Relaxed structures from a DFT study of one Ni atom on free-standing pristine graphene, at 2% biaxial tension

They can include metastable forms and reference structures, such as a clean host or a free molecule. Learned potentials proposed many of the starting structures, and made any amorphous part.

A slab (C72Ni, net moment 2 μB), relaxed in r2SCAN+rVV10:
73
Lattice="15.0231 0 0 -7.5115 13.0104 0 0 0 14" pbc="T T F"
C 1.265 0.731 6.257
C 3.762 0.725 6.282
C 6.261 0.723 6.28
C 8.76 0.723 6.277
C 11.258 0.725 6.276
C 13.756 0.731 6.255
C 5.011 1.447 6.282
C 7.51 1.446 6.278
C 10.009 1.447 6.276
C -0.001 1.462 6.256
C 2.519 1.456 6.28
C 12.501 1.456 6.275
C -0.001 2.911 6.277
C 2.508 2.897 6.282
C 5.009 2.893 6.281
C 7.51 2.892 6.277
C 10.012 2.893 6.275
C 12.512 2.897 6.275
C -1.256 3.622 6.277
C 1.252 3.622 6.281
C 3.758 3.618 6.282
C 6.259 3.615 6.278
C 8.761 3.615 6.275
C 11.262 3.618 6.275
C -1.254 5.065 6.277
C 1.252 5.064 6.281
C 3.756 5.062 6.281
C 6.259 5.059 6.278
C 8.762 5.059 6.274
C 11.265 5.062 6.274
C -2.506 5.785 6.275
C -0.002 5.786 6.279
C 2.504 5.785 6.281
C 5.007 5.782 6.279
C 7.51 5.781 6.276
C 10.013 5.782 6.274
C -2.505 7.228 6.276
C -0.001 7.23 6.278
C 2.502 7.229 6.279
C 5.005 7.226 6.279
C 7.51 7.225 6.276
C 10.015 7.226 6.275
C -3.756 7.949 6.276
C 3.753 7.949 6.279
C 6.257 7.946 6.278
C 8.763 7.946 6.276
C -1.253 7.951 6.277
C 1.25 7.951 6.278
C -3.754 9.393 6.278
C -1.252 9.396 6.277
C 1.25 9.396 6.278
C 3.751 9.393 6.279
C 6.256 9.389 6.278
C 8.764 9.389 6.277
C -5.004 10.114 6.278
C -2.503 10.118 6.279
C -0.002 10.119 6.278
C 2.5 10.118 6.278
C 5.001 10.114 6.278
C 7.51 10.1 6.276
C 7.51 11.548 6.255
C -4.992 11.555 6.278
C -2.5 11.564 6.28
C -0.001 11.564 6.278
C 2.498 11.564 6.278
C 4.99 11.555 6.276
C -6.246 12.28 6.257
C -3.75 12.286 6.281
C -1.251 12.288 6.28
C 1.248 12.288 6.278
C 3.747 12.286 6.277
C 6.244 12.28 6.255
Ni 0 0 7.745

A slab (C72Ni, net moment 2 μB), relaxed in r2SCAN+rVV10:
73
Lattice="15.0231 0 0 -7.5115 13.0104 0 0 0 14" pbc="T T F"
C 1.284 0.704 6.279
C 3.776 0.712 6.282
C 6.276 0.712 6.279
C 8.775 0.712 6.277
C 11.266 0.703 6.276
C 13.787 0.697 6.256
C 0.03 1.428 6.257
C 2.527 1.434 6.281
C 5.026 1.436 6.28
C 7.525 1.436 6.278
C 10.024 1.434 6.277
C 12.521 1.428 6.255
C 0.03 2.889 6.256
C 2.527 2.883 6.279
C 5.026 2.881 6.279
C 7.525 2.881 6.277
C 10.024 2.884 6.276
C 12.52 2.89 6.255
C -1.236 3.621 6.255
C 1.284 3.614 6.277
C 3.776 3.606 6.279
C 6.275 3.605 6.277
C 8.774 3.606 6.277
C 11.266 3.614 6.275
C -1.236 5.069 6.275
C 1.273 5.055 6.276
C 3.774 5.051 6.277
C 6.276 5.05 6.276
C 8.777 5.051 6.276
C 11.278 5.055 6.276
C -2.49 5.78 6.276
C 0.018 5.78 6.276
C 2.523 5.776 6.276
C 5.025 5.773 6.275
C 7.526 5.773 6.275
C 10.028 5.776 6.276
C -2.489 7.223 6.276
C 0.017 7.223 6.275
C 2.521 7.22 6.275
C 5.024 7.218 6.275
C 7.527 7.218 6.275
C 10.03 7.22 6.276
C -3.741 7.943 6.277
C -1.236 7.944 6.276
C 1.269 7.943 6.275
C 3.772 7.941 6.275
C 6.275 7.94 6.275
C 8.779 7.941 6.277
C -3.739 9.387 6.278
C -1.236 9.388 6.276
C 1.267 9.387 6.275
C 3.771 9.384 6.275
C 6.276 9.384 6.277
C 8.781 9.384 6.279
C -4.991 10.107 6.28
C -2.488 10.11 6.278
C 0.015 10.11 6.275
C 2.518 10.107 6.275
C 5.022 10.105 6.277
C 7.528 10.105 6.279
C 5.022 11.547 6.277
C 7.529 11.547 6.28
C -4.988 11.552 6.281
C -2.487 11.554 6.279
C 0.015 11.554 6.277
C 2.516 11.551 6.276
C -6.238 12.272 6.281
C -3.737 12.276 6.281
C -1.236 12.277 6.278
C 1.265 12.276 6.277
C 3.766 12.272 6.277
C 6.275 12.259 6.277
Ni -1.236 2.158 7.745

A slab (C72Ni, net moment 2 μB), relaxed in r2SCAN+rVV10:
73
Lattice="15.0231 0 0 -7.5115 13.0104 0 0 0 14" pbc="T T F"
C 1.242 0.692 6.259
C 3.763 0.698 6.279
C 6.254 0.707 6.285
C 8.754 0.707 6.289
C 11.253 0.707 6.29
C 13.744 0.698 6.285
C -0.024 1.423 6.26
C 2.508 1.423 6.256
C 5.005 1.429 6.28
C 7.504 1.431 6.286
C 10.003 1.431 6.29
C 12.501 1.429 6.288
C -0.024 2.885 6.257
C 2.508 2.884 6.253
C 5.005 2.878 6.278
C 7.504 2.877 6.285
C 10.003 2.877 6.288
C 12.502 2.878 6.285
C -1.279 3.609 6.28
C 1.242 3.615 6.253
C 3.762 3.609 6.273
C 6.254 3.601 6.281
C 8.753 3.6 6.287
C 11.253 3.6 6.288
C 6.252 5.046 6.28
C 8.754 5.045 6.286
C 11.255 5.046 6.287
C -1.267 5.05 6.281
C 1.242 5.064 6.273
C 3.751 5.05 6.274
C -2.517 5.771 6.285
C -0.012 5.775 6.278
C 2.496 5.775 6.274
C 5.001 5.771 6.278
C 7.503 5.768 6.284
C 10.004 5.768 6.287
C -2.515 7.215 6.286
C -0.011 7.218 6.281
C 2.495 7.218 6.278
C 4.999 7.215 6.28
C 7.502 7.213 6.285
C 10.005 7.213 6.288
C -3.766 7.936 6.288
C -1.263 7.938 6.284
C 1.242 7.939 6.28
C 3.747 7.938 6.28
C 6.25 7.936 6.284
C 8.753 7.935 6.288
C -3.764 9.379 6.289
C -1.261 9.382 6.286
C 1.242 9.383 6.284
C 3.745 9.382 6.285
C 6.249 9.379 6.287
C 8.754 9.379 6.289
C -5.016 10.1 6.289
C -2.513 10.102 6.288
C -0.01 10.105 6.286
C 2.493 10.105 6.286
C 4.996 10.102 6.287
C 7.5 10.1 6.289
C -5.015 11.542 6.286
C -2.51 11.546 6.287
C -0.009 11.549 6.287
C 2.493 11.549 6.288
C 4.994 11.546 6.29
C 7.5 11.542 6.288
C -6.27 12.253 6.284
C -3.76 12.267 6.285
C -1.259 12.271 6.286
C 1.242 12.272 6.288
C 3.743 12.271 6.29
C 6.244 12.267 6.288
Ni 1.244 2.156 7.747
